Relaxed structures from a DFT study of interstitial C in HfO2 (P21/c)

They can include metastable forms, forms that only their symmetry keeps from distorting, and reference structures, such as a clean host or a free molecule. Many lattices were held, and may come from another functional. Learned potentials proposed many of the starting structures, and made any amorphous part.

A supercell with the defect (1 C, 32 Hf and 64 O atoms, charge +2), relaxed in r2SCAN:
97
Lattice="1.7293 0 -10.4475 9.3624 0 5.2101 -5.1136 -10.3633 0.0068" pbc="T T T"
Hf 0.362 -2.421 -9.37
O -1.346 -8.449 -9.272
Hf -2.573 -10.287 -8.842
O 4.382 -0.761 -8.721
O -0.978 -6.451 -8.539
C -1.637 -7.588 -8.327
O 1.091 -9.015 -7.955
O 1.017 -3.875 -7.937
O 1.488 -6.481 -7.78
O 1.534 -1.37 -7.73
O 3.333 -4.345 -7.008
O -1.836 -9.684 -6.899
Hf 5.07 -5.392 -6.768
Hf 5.086 -0.219 -6.751
Hf 0.006 -5.349 -6.665
Hf -2.873 -7.962 -6.363
Hf 2.196 -7.995 -6.309
Hf 2.196 -2.807 -6.287
Hf 7.29 -2.82 -6.336
O 3.937 -6.935 -6.053
O 3.947 -1.788 -6.08
O -1.198 -6.83 -5.959
O 0.619 -9.106 -5.354
O 5.889 -9.114 -5.31
O 0.612 -3.928 -5.309
O 5.693 -3.921 -5.329
O 1.139 -6.431 -5.128
O 6.235 -6.434 -5.109
O 1.123 -1.253 -5.107
O 6.226 -1.267 -5.13
O 8.06 -3.583 -4.459
O -2.189 -8.609 -4.4
O 2.934 -8.649 -4.428
O 2.905 -3.425 -4.391
Hf -0.461 -7.559 -4.123
Hf 4.624 -7.55 -4.131
Hf -0.446 -2.365 -4.12
Hf 4.624 -2.338 -4.148
Hf 1.759 -10.173 -3.714
Hf -3.364 -10.113 -3.706
Hf 1.754 -4.965 -3.68
Hf 6.711 -4.892 -3.71
O -1.653 -6.071 -3.377
O 3.458 -6.035 -3.439
O 8.59 -0.899 -3.431
O 3.479 -0.818 -3.438
O 0.207 -9.039 -2.731
O 5.28 -9.034 -2.744
O 0.172 -3.837 -2.708
O 5.264 -3.806 -2.727
O 0.675 -6.52 -2.517
O 5.692 -6.433 -2.504
O 0.692 -1.316 -2.484
O 5.795 -1.333 -2.521
O 7.631 -4.323 -1.885
O 2.513 -9.523 -1.818
O 2.464 -4.33 -1.776
O -2.613 -9.453 -1.724
Hf -0.893 -5.378 -1.544
Hf 4.194 -5.379 -1.496
Hf 4.223 -0.22 -1.55
Hf 9.342 -0.211 -1.52
Hf 1.382 -8.003 -1.15
Hf 1.322 -2.794 -1.086
Hf 6.459 -2.795 -1.095
O 3.069 -6.934 -0.843
O 3.064 -1.735 -0.837
O 8.174 -1.723 -0.807
O -2.054 -6.895 -0.693
O -0.229 -9.098 -0.129
O 4.858 -9.106 -0.117
O -0.241 -3.937 -0.098
O 4.875 -3.896 -0.115
O 0.352 -6.406 0.07
O 5.352 -6.421 0.102
O 0.211 -1.289 0.128
O 5.383 -1.237 0.087
O 2.041 -8.619 0.803
O 7.207 -3.474 0.775
O 2.06 -3.389 0.841
Hf -1.008 -7.573 0.995
Hf 3.798 -7.562 1.055
Hf 3.813 -2.354 1.067
Hf 0.937 -10.178 1.541
Hf 6.011 -4.956 1.501
Hf 0.928 -4.914 1.524
O 2.629 -6.024 1.78
O 7.753 -0.866 1.814
O 4.434 -9.009 2.5
O 4.429 -3.849 2.495
O 4.928 -6.513 2.71
O 4.927 -1.343 2.698
O 1.655 -9.509 3.439
O 6.747 -4.313 3.393
Hf 8.49 -0.22 3.714
Hf 5.548 -7.923 4.061
O 7.28 -1.74 4.404

A supercell with the defect (1 C, 32 Hf and 64 O atoms, charge +2), relaxed in HSE06:
97
Lattice="1.7293 0 -10.4475 9.3624 0 5.2101 -5.1136 -10.3633 0.0068" pbc="T T T"
O -1.343 -8.449 -9.258
Hf -2.574 -10.291 -8.835
O 4.372 -0.781 -8.704
O -0.983 -6.46 -8.535
C -1.635 -7.587 -8.328
O 1.108 -9.018 -7.964
O 1.027 -3.874 -7.94
O 1.474 -6.48 -7.777
O 1.526 -1.364 -7.721
O 3.345 -4.326 -7.026
O -1.83 -9.676 -6.91
Hf 5.065 -5.392 -6.77
Hf 5.082 -0.222 -6.75
Hf 0.005 -5.348 -6.662
Hf -2.868 -7.963 -6.367
Hf 2.202 -7.998 -6.309
Hf 2.2 -2.807 -6.284
Hf 7.294 -2.821 -6.337
O 3.938 -1.774 -6.062
O 3.925 -6.917 -6.035
O -1.205 -6.819 -5.952
O 0.631 -9.105 -5.363
O 5.905 -9.117 -5.318
O 0.622 -3.928 -5.315
O 5.704 -3.92 -5.336
O 1.128 -6.431 -5.123
O 6.225 -6.436 -5.103
O 1.113 -1.256 -5.098
O 6.214 -1.268 -5.123
O 8.065 -3.592 -4.474
O 2.948 -8.667 -4.45
O -2.18 -8.622 -4.416
O 2.915 -3.441 -4.408
Hf 9.717 -2.422 -4.159
Hf -0.466 -7.558 -4.126
Hf 4.62 -7.548 -4.13
Hf -0.45 -2.366 -4.118
Hf 4.621 -2.337 -4.147
Hf 1.765 -10.173 -3.715
Hf -3.359 -10.111 -3.707
Hf 1.759 -4.966 -3.678
Hf 6.713 -4.889 -3.714
O -1.663 -6.085 -3.362
O 3.446 -6.055 -3.42
O 8.58 -0.916 -3.412
O 3.47 -0.831 -3.423
O 0.219 -9.039 -2.74
O 5.287 -9.036 -2.75
O 0.181 -3.841 -2.713
O 5.276 -3.806 -2.737
O 0.664 -6.518 -2.512
O 5.686 -6.43 -2.5
O 0.682 -1.316 -2.475
O 5.785 -1.329 -2.514
O 7.641 -4.312 -1.901
O 2.525 -9.504 -1.839
O 2.477 -4.312 -1.795
O -2.605 -9.439 -1.739
Hf 4.219 -0.22 -1.551
Hf -0.897 -5.379 -1.545
Hf 4.192 -5.381 -1.496
Hf 9.336 -0.21 -1.518
Hf 1.386 -8.003 -1.153
Hf 1.326 -2.796 -1.084
Hf 6.465 -2.795 -1.096
O 3.057 -6.917 -0.826
O 3.055 -1.718 -0.821
O 8.162 -1.706 -0.787
O -2.058 -6.89 -0.682
O -0.223 -9.091 -0.136
O 4.867 -9.105 -0.123
O -0.232 -3.937 -0.103
O 4.887 -3.894 -0.124
O 0.346 -6.409 0.076
O 5.338 -6.419 0.109
O 0.2 -1.293 0.138
O 5.374 -1.237 0.094
O 2.053 -8.64 0.781
O 7.218 -3.49 0.757
O 2.072 -3.408 0.822
Hf -1.007 -7.575 0.992
Hf 3.793 -7.562 1.053
Hf 3.811 -2.354 1.065
Hf 0.944 -10.18 1.542
Hf 6.016 -4.955 1.5
Hf 0.931 -4.913 1.524
O 2.616 -6.042 1.798
O 7.743 -0.885 1.835
O 4.447 -9.009 2.493
O 4.441 -3.852 2.487
O 4.918 -6.513 2.718
O 4.918 -1.344 2.704
O 1.67 -9.493 3.421
O 6.758 -4.299 3.377
Hf 8.488 -0.223 3.716
Hf 5.55 -7.921 4.057
O 7.27 -1.725 4.423

A supercell with the defect (1 C, 32 Hf and 64 O atoms, charge +2), relaxed in PBEsol:
97
Lattice="1.7293 0 -10.4475 9.3624 0 5.2101 -5.1136 -10.3633 0.0068" pbc="T T T"
Hf 0.362 -2.416 -9.369
O -1.351 -8.45 -9.265
Hf -2.576 -10.286 -8.84
O 4.38 -0.763 -8.718
O -0.976 -6.449 -8.534
C -1.641 -7.587 -8.316
O 1.09 -9.014 -7.952
O 1.02 -3.872 -7.933
O 1.488 -6.48 -7.778
O 1.532 -1.371 -7.73
O 3.338 -4.343 -7.009
O -1.836 -9.687 -6.9
Hf 5.073 -5.397 -6.769
Hf 0.01 -5.353 -6.665
Hf 5.088 -0.223 -6.75
Hf -2.872 -7.967 -6.365
Hf 2.194 -7.999 -6.31
Hf 2.194 -2.812 -6.286
Hf 7.287 -2.825 -6.336
O 3.935 -6.934 -6.052
O 3.944 -1.787 -6.077
O -1.197 -6.832 -5.962
O 0.621 -9.107 -5.351
O 5.892 -9.116 -5.309
O 0.613 -3.929 -5.305
O 5.693 -3.921 -5.33
O 1.139 -6.43 -5.127
O 6.236 -6.433 -5.114
O 1.123 -1.253 -5.108
O 6.225 -1.266 -5.133
O 8.06 -3.579 -4.459
O -2.185 -8.61 -4.404
O 2.937 -8.648 -4.43
O 2.908 -3.427 -4.393
Hf -0.458 -7.555 -4.123
Hf 4.628 -7.545 -4.132
Hf -0.443 -2.36 -4.119
Hf 4.627 -2.334 -4.147
Hf 1.757 -10.167 -3.715
Hf -3.365 -10.107 -3.707
Hf 1.752 -4.961 -3.679
Hf 6.71 -4.89 -3.712
O -1.654 -6.07 -3.378
O 3.458 -6.036 -3.436
O 8.589 -0.896 -3.43
O 3.476 -0.819 -3.436
O 0.207 -9.038 -2.729
O 5.28 -9.033 -2.743
O 0.172 -3.837 -2.705
O 5.265 -3.805 -2.726
O 0.674 -6.52 -2.517
O 5.697 -6.434 -2.51
O 0.691 -1.317 -2.485
O 5.794 -1.333 -2.523
O 7.634 -4.323 -1.886
O 2.514 -9.523 -1.819
O 2.467 -4.329 -1.779
O -2.611 -9.451 -1.731
Hf 4.224 -0.226 -1.55
Hf -0.891 -5.384 -1.542
Hf 4.197 -5.383 -1.496
Hf 9.344 -0.214 -1.519
Hf 1.379 -8.008 -1.15
Hf 1.318 -2.799 -1.086
Hf 6.459 -2.8 -1.097
O 3.066 -6.933 -0.841
O 3.06 -1.733 -0.835
O 8.172 -1.722 -0.805
O -2.056 -6.899 -0.692
O -0.23 -9.1 -0.127
O 4.857 -9.106 -0.115
O -0.241 -3.938 -0.095
O 4.876 -3.896 -0.115
O 0.351 -6.403 0.069
O 5.352 -6.419 0.097
O 0.21 -1.291 0.126
O 5.382 -1.236 0.085
O 2.04 -8.617 0.802
O 7.209 -3.472 0.775
O 2.063 -3.39 0.837
Hf -1.008 -7.571 0.996
Hf 3.8 -7.557 1.055
Hf 3.815 -2.35 1.066
Hf 0.933 -10.173 1.541
Hf 6.01 -4.95 1.499
Hf 0.927 -4.909 1.524
O 2.627 -6.025 1.781
O 7.75 -0.865 1.816
O 4.433 -9.008 2.501
O 4.431 -3.849 2.495
O 4.928 -6.515 2.704
O 4.926 -1.344 2.696
O 1.656 -9.508 3.438
O 6.748 -4.315 3.394
Hf 8.491 -0.225 3.714
Hf 5.545 -7.927 4.059
O 7.278 -1.739 4.405

A supercell with the defect (1 C, 32 Hf and 64 O atoms, charge +2), relaxed in RPBE:
97
Lattice="1.7293 0 -10.4475 9.3624 0 5.2101 -5.1136 -10.3633 0.0068" pbc="T T T"
Hf 0.365 -2.421 -9.373
O -1.344 -8.453 -9.271
Hf -2.571 -10.286 -8.845
O 4.404 -0.721 -8.755
O -0.97 -6.442 -8.547
C -1.635 -7.588 -8.319
O 1.074 -9.009 -7.944
O 1 -3.874 -7.93
O 1.506 -6.481 -7.785
O 1.544 -1.382 -7.741
O 3.308 -4.386 -6.97
O -1.857 -9.71 -6.868
Hf 5.075 -5.393 -6.767
Hf 5.087 -0.215 -6.753
Hf 0.009 -5.351 -6.665
Hf -2.876 -7.963 -6.36
Hf 2.192 -7.991 -6.311
Hf 2.193 -2.809 -6.287
Hf 7.285 -2.82 -6.336
O 3.965 -6.976 -6.093
O 3.97 -1.822 -6.117
O -1.185 -6.849 -5.97
O 0.603 -9.108 -5.345
O 5.874 -9.111 -5.3
O 0.599 -3.932 -5.297
O 5.676 -3.924 -5.321
O 1.156 -6.427 -5.134
O 6.252 -6.428 -5.119
O 6.241 -1.264 -5.14
O 1.138 -1.249 -5.118
O -2.209 -8.58 -4.368
O 2.909 -8.61 -4.392
O 8.049 -3.568 -4.434
O 2.881 -3.388 -4.357
Hf 4.627 -2.338 -4.15
Hf -0.456 -7.56 -4.12
Hf 4.629 -7.552 -4.135
Hf -0.442 -2.362 -4.121
Hf 1.756 -10.172 -3.716
Hf -3.368 -10.113 -3.706
Hf 1.752 -4.964 -3.679
Hf 6.704 -4.894 -3.706
O 3.487 -5.992 -3.479
O 8.611 -0.865 -3.468
O 3.5 -0.787 -3.471
O -1.634 -6.04 -3.403
O 0.193 -9.038 -2.721
O 5.268 -9.033 -2.737
O 0.157 -3.829 -2.699
O 5.247 -3.804 -2.716
O 0.689 -6.525 -2.525
O 5.7 -6.442 -2.51
O 0.707 -1.317 -2.493
O 5.809 -1.339 -2.532
O 7.614 -4.346 -1.858
O 2.488 -9.564 -1.781
O -2.63 -9.481 -1.698
O 2.436 -4.368 -1.738
Hf 4.224 -0.224 -1.552
Hf -0.89 -5.377 -1.544
Hf 4.195 -5.377 -1.495
Hf 9.347 -0.212 -1.522
Hf 1.381 -8.006 -1.151
Hf 1.316 -2.793 -1.086
Hf 6.456 -2.795 -1.094
O 3.095 -6.972 -0.88
O 3.083 -1.769 -0.869
O 8.198 -1.759 -0.842
O -2.042 -6.912 -0.712
O -0.239 -9.109 -0.125
O 4.843 -9.109 -0.108
O -0.254 -3.941 -0.089
O 4.858 -3.9 -0.105
O 0.365 -6.397 0.059
O 5.366 -6.417 0.091
O 0.224 -1.283 0.116
O 5.396 -1.234 0.079
O 2.01 -8.574 0.842
O 7.186 -3.439 0.809
O 2.032 -3.345 0.881
Hf -1 -7.571 0.991
Hf 3.8 -7.561 1.055
Hf 3.813 -2.352 1.069
Hf 0.931 -10.177 1.541
Hf 6.006 -4.954 1.502
Hf 0.928 -4.912 1.525
O 2.655 -5.984 1.743
O 7.778 -0.824 1.777
O 4.416 -9.006 2.509
O 4.413 -3.843 2.504
O 4.942 -6.517 2.696
O 4.94 -1.345 2.689
O 6.724 -4.345 3.423
O 1.628 -9.545 3.476
Hf 8.491 -0.216 3.713
Hf 5.547 -7.925 4.06
O 7.301 -1.771 4.368
